Relaxed crystal structures

WMoN2 (P63/mmc), no spin, relaxed in r2SCAN:
{"group": "P6_3/mmc", "cell": {"a": 2.848, "c": 11.471}, "sites": [["Mo", "2a", 0, 0, 0], ["W", "2b", 0, 0, 0.25], ["N", "4f", "1/3", "2/3", 0.1322]]}

CrTaN2 (P63/mmc), relaxed in r2SCAN:
{"group": "P6_3/mmc", "cell": {"a": 2.915, "c": 10.754}, "sites": [["Cr", "2a", 0, 0, 0], ["Ta", "2b", 0, 0, 0.25], ["N", "4f", "1/3", "2/3", 0.1168]]}

CrWN2 (Cmcm), relaxed in r2SCAN:
{"group": "Cmcm", "cell": {"a": 2.859, "b": 5.095, "c": 11.185}, "sites": [["Cr", "4a", 0, 0, 0], ["W", "4c", 0, 0.1437, 0.25], ["N", "8f", 0, 0.4733, 0.1353]]}

TiMoN2 (P63/mmc), no spin, relaxed in r2SCAN:
{"group": "P6_3/mmc", "cell": {"a": 2.858, "c": 11.092}, "sites": [["Ti", "2a", 0, 0, 0], ["Mo", "2b", 0, 0, 0.25], ["N", "4f", "1/3", "2/3", 0.126]]}
